Relaxed structures: amorphous Sb47Ge15Te38

A learned potential made each cell by melting and quenching, and DFT then relaxed it at 0 K.

A cell of the glass, with its volume free (Ge15Sb46Te37), relaxed in r2SCAN+rVV10:
98
Lattice="14.7802 0 0 0 14.7802 0 0 0 14.7802" pbc="T T T"
Sb 10.024 10.088 0.208
Sb 5.181 9.786 0.264
Ge 8.462 12.21 0.543
Te 9.415 3.914 0.75
Te 1.874 10.729 0.654
Sb 13.466 2.094 1.083
Te 3.73 6.768 1.083
Te 5.912 12.406 1.088
Sb 2.849 2.99 1.213
Ge 6.433 6.383 1.47
Te 9.785 14.272 1.572
Sb 0.19 6.149 1.727
Sb 1.548 0.481 2
Te 12.219 5.88 2.212
Ge 12.068 12.772 2.197
Sb 0.161 9.592 2.566
Te 10.931 10.374 2.86
Te 6.671 8.529 3.192
Te 5.768 4.465 3.401
Te 3.796 14.518 3.615
Ge 3.214 6.782 3.666
Sb 11.179 2.053 3.835
Te 0.121 12.216 3.76
Te 7.103 1.239 3.92
Sb 8.477 3.707 4.029
Sb 0.056 1.869 4.145
Te 1.386 4.902 4.08
Te 9.42 7.024 4.174
Sb 4.541 10.834 4.164
Sb 9.425 14.547 4.535
Te 2.074 8.977 4.582
Sb 12.913 14.6 4.747
Ge 11.856 6.162 4.795
Sb 7.034 12.342 4.913
Sb 5.441 6.877 5.25
Sb 2.491 12.669 5.389
Sb 3.831 2.097 5.486
Te 13.403 8.221 5.533
Sb 12.511 3.744 5.898
Te 10.863 11.457 6.421
Ge 8.125 6.967 6.569
Te 1.484 1.144 6.711
Te 4.929 9.536 6.732
Sb 7.935 10.247 6.71
Te 8.053 4.194 6.917
Sb 1.13 6.561 7.035
Te 3.638 5.033 7.24
Sb 5.422 13.233 7.205
Sb 12.871 0.895 7.465
Sb 5.812 1.289 7.453
Te 9.986 0.665 7.577
Te 0.062 11.47 7.716
Te 10.58 7.041 7.919
Sb 10.674 4.165 8.135
Sb 12.594 9.554 8.07
Ge 10.008 12.926 8.459
Te 14.047 4.948 8.562
Sb 7.476 12.035 8.989
Sb 3.165 7.172 9.125
Ge 13.911 13.696 9.073
Sb 1.96 3.112 9.274
Sb 2.196 10.666 9.622
Sb 3.035 13.481 9.746
Te 6.89 7.672 9.87
Sb 4.406 1.666 9.996
Sb 5.827 4.265 10.229
Te 14.415 8.051 10.209
Te 7.669 0.403 10.258
Ge 9.438 7.53 10.258
Te 11.778 12.957 10.405
Sb 12.685 2.667 10.633
Te 10.544 9.801 10.816
Sb 8.418 3.143 11.041
Te 2.198 5.379 11.193
Sb 0.681 13.986 11.461
Sb 0.094 10.529 11.609
Sb 0.583 2.056 11.658
Sb 7.402 10.014 11.669
Ge 12.466 7.451 12
Ge 4.375 12.873 12.006
Te 9.819 5.759 12.215
Sb 4.463 10.209 12.187
Ge 12.413 4.851 12.324
Ge 6.453 14.243 12.38
Te 11.206 1.12 12.688
Sb 4.646 4.987 12.758
Te 8.588 12.777 12.78
Sb 3.695 2.13 13.325
Sb 1.55 8.812 13.392
Sb 7.321 3.497 13.674
Ge 13.608 0.122 13.784
Te 2.745 13.854 13.822
Ge 11.629 3.244 14.237
Sb 7.699 8.499 14.224
Te 13.655 8.138 14.286
Sb 6.104 1.048 14.505
Te 12.927 12.449 14.465
Sb 0.514 3.96 14.608

A cell of the glass, with its volume free (Ge15Sb48Te39), relaxed in r2SCAN+rVV10:
102
Lattice="14.9658 0 0 0 14.9658 0 0 0 14.9658" pbc="T T T"
Sb 13.244 3.059 0.03
Sb 6.922 5.035 0.04
Sb 0.745 9.209 0.093
Ge 2.889 5.587 0.238
Te 7.549 11.658 0.576
Te 11.074 14.506 0.809
Ge 7.559 9.103 1.087
Sb 1.343 1.414 1.373
Te 4.917 14.679 1.461
Sb 13.882 5.35 1.783
Sb 8.612 2.801 1.947
Sb 5.256 3.506 1.911
Sb 11.466 2.061 2.045
Te 11.709 7.985 1.984
Te 0.392 11.948 2.403
Te 3.964 10.503 2.479
Sb 7.436 0.258 2.681
Sb 3.801 5.934 2.74
Sb 10.422 11.202 2.919
Ge 9.802 13.836 2.98
Sb 0.911 3.82 3.328
Sb 0.775 8.166 3.3
Ge 5.037 8.262 3.436
Sb 2.943 0.034 3.496
Ge 7.472 8.686 3.565
Te 12.047 4.702 3.936
Sb 13.298 0.577 3.998
Sb 8.756 6.378 4.028
Sb 13.074 11.658 4.095
Sb 13.142 8.745 4.381
Te 6.205 12.378 4.409
Sb 1.997 10.5 4.507
Sb 4.162 2.368 4.828
Sb 10.614 0.458 5.042
Sb 1.783 6.033 5.024
Ge 6.557 1.143 5.078
Sb 8.517 3.002 5.19
Sb 13.917 3.057 5.297
Te 6.549 5.235 5.409
Te 10.04 10.926 5.748
Te 4.325 8.559 5.953
Sb 6.892 10.106 5.99
Te 0.326 14.608 6.037
Sb 10.444 7.124 6.312
Ge 6.527 14.004 6.438
Te 14.319 6.539 6.908
Te 3.878 13.626 6.872
Sb 11.141 13.391 7.022
Sb 11.338 4.534 7.292
Te 14.922 10.501 7.62
Sb 3.412 1.858 7.681
Ge 1.39 8.211 7.812
Sb 8.201 7.775 7.926
Te 3.192 4.697 7.972
Te 9.002 3.184 8.111
Te 8.609 14.139 8.224
Sb 0.101 1.241 8.369
Te 12.277 1.065 8.565
Sb 6.928 5.286 8.664
Te 5.955 1.764 9.038
Sb 12.687 9.429 8.956
Sb 3.321 10.777 9.149
Te 6.123 10.87 9.09
Sb 14.775 4.929 9.285
Ge 9.264 11.197 9.46
Sb 3.387 13.618 9.654
Te 5.042 7.408 9.89
Te 11.857 11.93 9.897
Sb 11.958 5.315 9.986
Sb 0.571 13.89 10.052
Te 9.608 8.508 10.318
Te 0.945 7.373 10.455
Sb 3.564 5.096 10.794
Sb 6.518 13.556 10.922
Te 9.822 0.936 11.129
Sb 12.107 2.634 11.204
Te 8.401 5.236 11.26
Ge 14.008 9.083 11.292
Sb 4.827 2.489 11.6
Sb 3.147 9.867 11.885
Te 8.861 12.284 11.911
Te 0.884 3.101 11.974
Sb 7.299 7.902 12.07
Ge 0.625 0.524 12.213
Ge 0.58 10.632 12.677
Te 13.1 14.74 12.735
Ge 7.073 3.516 12.783
Te 12.523 7.506 12.806
Te 4.684 12.129 12.845
Ge 6.966 10.663 13.128
Te 6.477 0.08 13.445
Te 11.039 4.179 13.62
Sb 4.849 6.363 13.572
Sb 8.89 1.75 13.687
Te 0.659 6.436 14.151
Sb 14.286 12.635 14.229
Te 2.098 14.446 14.164
Te 11.756 11.248 14.302
Te 9.23 7.953 14.409
Sb 3.29 2.953 14.831
Te 5.105 8.867 14.836
Ge 13.007 9.06 14.907

A cell of the glass, with its volume free (Ge15Sb46Te37), relaxed in r2SCAN+rVV10:
98
Lattice="14.664 0 0 0 14.664 0 0 0 14.664" pbc="T T T"
Te 9.5 6.878 0.12
Te 5.901 7.918 0.591
Te 11.345 2.692 0.695
Sb 1.148 2.48 0.843
Sb 9.76 10.183 0.986
Sb 3.514 12.424 1.011
Sb 2.151 9.873 1.362
Te 6.585 4.333 1.534
Sb 11.649 5.606 1.667
Sb 11.29 12.611 1.725
Sb 14.512 0.125 1.917
Sb 7.5 14.469 1.886
Sb 6.174 11.871 2.168
Ge 7.758 6.697 2.26
Te 12.207 8.555 2.629
Te 3.79 1.565 2.716
Ge 2.287 14.011 2.834
Sb 0.466 7.358 2.89
Sb 4.51 8.857 2.895
Sb 8.56 2.967 2.979
Te 14.257 4.671 3.198
Te 3.176 6.388 3.501
Ge 12.708 11.084 3.459
Ge 9.506 13.505 3.467
Te 0.72 11.144 3.601
Ge 5.942 0.467 3.963
Te 10.085 5.231 4.002
Te 8.263 9.548 3.966
Te 10.722 0.877 4.651
Ge 10.625 8.547 5.044
Sb 14.211 1.73 5.073
Sb 2.233 2.961 5.123
Te 6.394 6.228 5.2
Te 6.905 2.508 5.251
Sb 2.522 13.306 5.477
Sb 14.648 8.261 5.657
Te 5.928 13.146 5.687
Sb 8.797 12.258 5.779
Te 11.683 11.019 5.916
Te 14.39 13.689 5.858
Te 4.02 9.89 6.018
Sb 13.432 5.697 6.246
Sb 2.688 7.369 6.264
Sb 6.783 8.664 6.459
Te 3.317 1.036 6.84
Sb 9.128 0.341 6.962
Te 9.649 3.872 7.159
Sb 5.033 4.874 7.364
Te 1.086 4.547 7.537
Sb 9.391 7.42 7.704
Sb 13.779 2.366 7.908
Sb 0.491 11.184 8.131
Sb 11.636 0.129 8.319
Sb 11.895 6.363 8.718
Te 7.23 11.186 8.681
Sb 7.36 3.781 8.787
Ge 4.252 9.937 8.991
Sb 5.274 7.217 9.072
Te 1.698 8.739 9.133
Sb 9.943 9.918 9.1
Te 2.833 12.533 9.101
Sb 11.152 2.795 9.665
Sb 0.613 0.755 9.935
Te 3.762 3.213 9.873
Te 12.646 8.756 10.023
Te 5.593 0.058 10.06
Sb 7.857 6.348 10.102
Sb 8.107 13.485 10.149
Sb 14.269 12.686 10.48
Sb 11.427 12.923 10.456
Te 0.184 5.177 10.862
Ge 6.05 2.775 11.367
Ge 4.081 6.415 11.462
Te 9.252 1.615 11.612
Te 10.791 5.183 11.643
Sb 8.846 9.075 11.621
Sb 13.201 1.913 11.666
Ge 2.615 11.649 11.69
Te 4.979 10.515 11.831
Ge 2.535 4.468 11.957
Sb 0.825 9.632 11.957
Ge 11.277 8.023 12.409
Te 6.23 5.373 12.623
Ge 5.234 13.924 12.655
Sb 11.536 14.564 12.85
Sb 2.355 1.654 12.959
Te 10.777 10.754 13.018
Te 7.894 13.322 13.107
Sb 3.177 8.372 13.25
Sb 13.793 5.884 13.407
Ge 2.511 13.538 13.366
Sb 9.209 3.931 13.619
Te 5.07 1.758 13.798
Sb 14.43 13.507 13.93
Ge 13.652 3.224 14.018
Sb 7.12 10.667 14.399
Te 14.102 10.79 14.393
Te 1.685 6.118 14.623

A cell of the glass, with its volume free (Ge15Sb48Te39), relaxed in r2SCAN+rVV10:
102
Lattice="15.0362 0 0 0 15.0362 0 0 0 15.0362" pbc="T T T"
Sb 11.825 9.419 0.016
Sb 5.533 1.156 0.098
Ge 4.665 3.669 0.232
Sb 4.809 11.108 0.155
Te 13.655 12.235 0.274
Te 6.43 5.472 0.888
Te 2.509 8.128 0.987
Sb 8.152 1.76 1.105
Sb 12.454 3.485 1.098
Te 2.151 12.644 1.601
Sb 2.087 0.583 1.93
Te 11.978 0.663 1.911
Ge 14.413 14.172 2.01
Te 2.699 3.757 2.056
Te 13.545 7.015 2.124
Te 10.052 4.529 2.258
Te 6.226 12.445 2.348
Sb 4.812 0.433 2.741
Sb 14.066 9.685 2.826
Sb 8.105 10.304 2.843
Sb 1.565 6.646 3.399
Sb 3.653 11.229 3.557
Sb 4.938 3.136 3.758
Te 6.168 8.403 3.764
Sb 9.551 13.706 3.82
Sb 7.982 1.11 3.951
Te 14.608 2.961 4.148
Sb 11.774 5.903 4.281
Sb 11.834 10.592 4.441
Te 14.16 12.824 4.368
Sb 10.53 2.418 4.452
Te 1.148 9.222 4.688
Sb 1.334 0.67 4.79
Te 10.201 8.177 4.796
Te 4.038 6.3 4.966
Te 8.296 11.655 5.453
Te 2.892 13.048 5.626
Sb 3.644 2.046 6.097
Sb 0.899 4.409 6.126
Te 9.636 4.534 6.131
Sb 5.25 14.563 6.066
Te 10.824 14.792 6.089
Ge 6.859 9.142 6.204
Ge 13.566 14.7 6.231
Te 13.987 6.517 6.548
Sb 12.51 9.713 7.099
Sb 2.752 7.487 7.244
Te 4.48 9.723 7.398
Sb 5.946 4.65 7.519
Sb 12.688 2.606 7.598
Te 14.984 11.129 7.565
Te 7.635 6.955 7.843
Te 8.484 1.413 7.944
Sb 11.924 5.298 8.173
Ge 0.269 2.813 8.289
Ge 13.448 13.219 8.337
Sb 1.623 0.455 8.421
Ge 8.06 13.701 8.435
Sb 11.159 11.772 8.719
Te 5.421 14.08 8.844
Te 3.923 5.703 9.193
Te 8.091 10.213 9.467
Sb 10.839 1.708 9.702
Sb 6.874 2.928 9.727
Ge 6.05 8.299 9.673
Sb 0.899 9.266 9.7
Sb 2.55 11.738 9.786
Ge 14.81 14.447 10.066
Te 14.078 6.031 10.18
Sb 9.365 4.194 10.453
Te 3.092 1.498 10.678
Te 10.872 7.858 10.654
Sb 0.834 3.775 10.755
Ge 12.003 10.329 10.843
Te 9.187 13.8 10.921
Sb 13.807 1.747 11.118
Ge 14.333 10.237 11.647
Sb 4.481 10.599 11.562
Te 7.096 6.502 11.731
Sb 0.858 12.742 11.915
Te 2.216 7.635 12.098
Sb 8.094 10.822 12.245
Sb 7.627 0.56 12.515
Ge 8.95 8.232 12.484
Sb 12.531 6.195 12.564
Te 3.894 4.387 12.936
Sb 2.431 0.006 12.979
Te 5.164 12.968 13
Sb 8.687 3.279 13.143
Sb 10.836 11.329 13.053
Sb 12.803 13.759 13.133
Ge 13.744 8.498 13.366
Sb 11.454 2.766 13.509
Sb 2.35 10.141 13.466
Te 14.793 1.068 13.738
Sb 5.139 6.938 13.871
Te 15.018 4.707 14.234
Ge 0.648 7.197 14.286
Ge 11.106 0.29 14.472
Te 9.953 7.242 14.719
Sb 8.704 14.278 14.862
Te 6.939 9.294 14.998

A cell of the glass, with its volume free (Ge15Sb46Te37), relaxed in r2SCAN+rVV10:
98
Lattice="14.7581 0 0 0 14.7581 0 0 0 14.7581" pbc="T T T"
Sb 7.054 3.026 0.32
Sb 13.233 6.001 0.435
Te 10.254 9.749 0.482
Sb 12.295 11.668 0.581
Sb 4.92 7.086 0.707
Te 14.287 0.303 0.859
Ge 1.275 2.244 0.974
Te 7.84 13.491 1.194
Te 2.942 12.605 1.32
Te 2.692 5.456 1.39
Te 9.537 5.866 1.383
Sb 9.011 1.277 1.616
Ge 4.349 0.062 1.73
Sb 11.629 7.863 2.204
Sb 14.536 4.171 2.33
Te 14.042 10.099 2.299
Te 12.135 2.54 2.365
Te 6.004 4.044 2.8
Te 11.524 13.163 2.913
Te 2.91 1.766 2.998
Sb 6.903 6.903 3.328
Sb 6.18 13.928 3.428
Ge 4.762 11.33 3.646
Te 2.963 8.928 3.866
Te 7.216 10.123 3.876
Sb 7.751 1.866 4.138
Sb 10.064 3.95 4.201
Ge 13.33 11.798 4.223
Te 12.499 5.895 4.524
Te 0.911 12.997 4.483
Te 14.534 1.833 4.578
Ge 14.733 7.616 4.659
Sb 4.427 6.66 4.922
Te 10.406 9.448 5.001
Te 9.18 14.199 5.346
Ge 11.893 0.555 5.358
Te 1.313 5.43 5.642
Te 8.449 5.998 5.749
Ge 13.68 3.777 6.251
Sb 1.888 10.31 6.337
Te 4.746 11.972 6.344
Ge 10.848 7.206 6.369
Ge 6.561 10.066 6.429
Sb 5.273 3.502 6.516
Sb 12.316 10.899 6.542
Te 11.037 2.815 6.634
Sb 4.881 0.593 6.701
Sb 1.817 1.769 6.685
Ge 0.601 14.129 6.86
Ge 5.302 7.951 7.1
Sb 14.213 8.82 7.086
Sb 7.652 0.267 7.579
Te 12.889 14.208 7.688
Sb 7.711 3.13 8.098
Te 2.999 8.499 8.209
Te 8.351 10.816 8.202
Sb 1.433 5.534 8.475
Sb 0.052 2.863 8.625
Te 1.956 12.614 8.623
Sb 4.044 4.352 8.99
Te 12.74 5.452 9.071
Sb 6.199 6.293 9.055
Ge 9.609 13.797 9.164
Sb 10.089 6.43 9.419
Sb 4.375 0.586 9.58
Sb 5.872 10.82 9.701
Te 10.451 1.645 10.091
Te 11.032 8.887 10.346
Te 14.667 12.137 10.423
Sb 6.253 2.653 10.558
Ge 5.722 13.294 10.692
Sb 0.591 9.358 10.831
Te 11.462 12.311 11.08
Ge 8.035 13.9 11.157
Sb 5.05 7.54 11.424
Sb 12.538 0.298 11.541
Ge 13.524 5.639 11.582
Te 1.373 6.248 11.787
Sb 3.256 10.144 11.841
Sb 7.267 9.4 11.851
Sb 9.765 4.853 11.952
Sb 1.956 0.021 12.141
Sb 8.412 1.564 12.224
Te 13.791 3.226 12.654
Sb 11.811 7.437 12.715
Te 9.252 12.155 12.767
Sb 4.141 12.955 12.83
Te 13.882 9.507 13.233
Sb 5.907 5.424 13.315
Sb 2.831 2.447 13.489
Sb 8.444 6.771 13.613
Te 11.005 0.531 13.867
Sb 5.212 0.938 14.102
Sb 0.822 13.07 14.192
Sb 11.437 3.544 14.26
Te 6.23 10.365 14.331
Sb 1.064 7.186 14.536
Sb 3.475 9.474 14.653

A cell of the glass, with its volume free (Ge15Sb48Te39), relaxed in r2SCAN+rVV10:
102
Lattice="14.8604 0 0 0 14.8604 0 0 0 14.8604" pbc="T T T"
Sb 4.842 13.677 0.355
Sb 13.07 6.889 0.506
Te 5.911 3.198 0.942
Te 0.142 14.464 1.011
Ge 14.371 4.652 1.149
Te 9.769 4.391 1.15
Sb 2.228 4.647 1.192
Te 10.476 9.47 1.341
Sb 1.593 10.663 1.419
Sb 2.256 7.481 1.588
Ge 2.442 13.204 1.643
Te 6.57 7.083 1.935
Sb 4.266 1.13 2.037
Sb 13.165 12.556 2.206
Sb 11.356 1.789 2.527
Te 4.347 10.355 2.547
Sb 8.752 0.516 2.607
Ge 7.946 3.083 2.562
Te 7.474 11.981 2.833
Ge 0.772 1.666 2.866
Te 14.017 7.953 2.977
Sb 8.201 9.323 3.231
Sb 13.687 3.586 3.575
Ge 11.507 8.374 3.576
Ge 10.024 12.933 3.846
Sb 3.213 4.492 3.938
Sb 0.2 11.233 3.936
Sb 3.901 7.85 4.017
Ge 2.087 13.148 4.111
Te 12.569 14.538 4.155
Te 9.746 6.364 4.277
Te 5.583 0.468 4.449
Sb 7.578 4.224 4.927
Te 10.891 10.519 5.121
Sb 4.147 11.729 5.069
Sb 1.236 0.516 5.281
Te 0.831 4.632 5.394
Ge 11.745 4.898 5.386
Sb 3.628 2.073 5.743
Te 6.508 8.797 5.803
Te 9.893 2.953 6.044
Sb 2.49 9.507 6.011
Te 9.252 14.055 6.218
Sb 7.758 11.563 6.466
Sb 13.128 11.868 6.759
Te 14.577 7.81 7.03
Te 3.82 6.058 7.303
Sb 7.982 6.871 7.346
Te 12.626 1.143 7.533
Ge 4.368 8.669 7.848
Sb 12.559 5.965 7.932
Sb 10.407 8.41 8.032
Te 5.555 12.42 8.074
Te 0.896 12.708 8.119
Te 6.858 1.222 8.344
Sb 0.364 0.687 8.559
Sb 11.146 13.08 8.57
Sb 3.995 0.883 8.663
Sb 9.833 4.343 8.654
Sb 13.25 9.695 8.752
Sb 9.178 10.908 8.932
Te 14.469 4.122 9.145
Sb 5.31 4.735 9.375
Ge 7.684 13.655 9.467
Sb 7.173 8.364 9.709
Sb 1.214 6.57 9.976
Sb 11.945 2.561 10.073
Te 2.613 9.299 10.067
Ge 0.444 10.9 10.157
Ge 3.385 3.023 10.288
Sb 7.729 3.071 10.37
Sb 9.615 7.024 10.485
Sb 2.932 13.769 10.769
Te 9.798 0.614 10.997
Sb 4.744 11.494 10.989
Te 12.172 11.827 11.104
Te 14.151 0.464 11.237
Sb 5.266 6.835 11.309
Te 13.787 7.673 11.253
Te 6.777 13.362 12.002
Sb 0.766 3.008 12.106
Te 5.16 2.348 12.218
Sb 9.025 11.178 12.287
Ge 11.614 14.113 12.47
Te 2.164 5.645 12.632
Te 10.706 8.68 12.586
Sb 0.827 12.293 12.587
Te 11.913 4.774 12.69
Te 7.171 5.474 12.852
Ge 3.92 0.123 12.977
Te 3.139 10.934 13.486
Sb 9.787 2.621 13.689
Te 6.911 9.698 13.702
Sb 0.361 8.082 13.758
Ge 13.656 3.324 13.992
Te 2.126 1.659 14.189
Te 13.844 10.635 14.297
Sb 8.639 7.558 14.444
Te 9.983 12.984 14.462
Sb 12.142 1.167 14.622
Sb 8.094 0.315 14.696
Sb 4.596 7.39 14.782
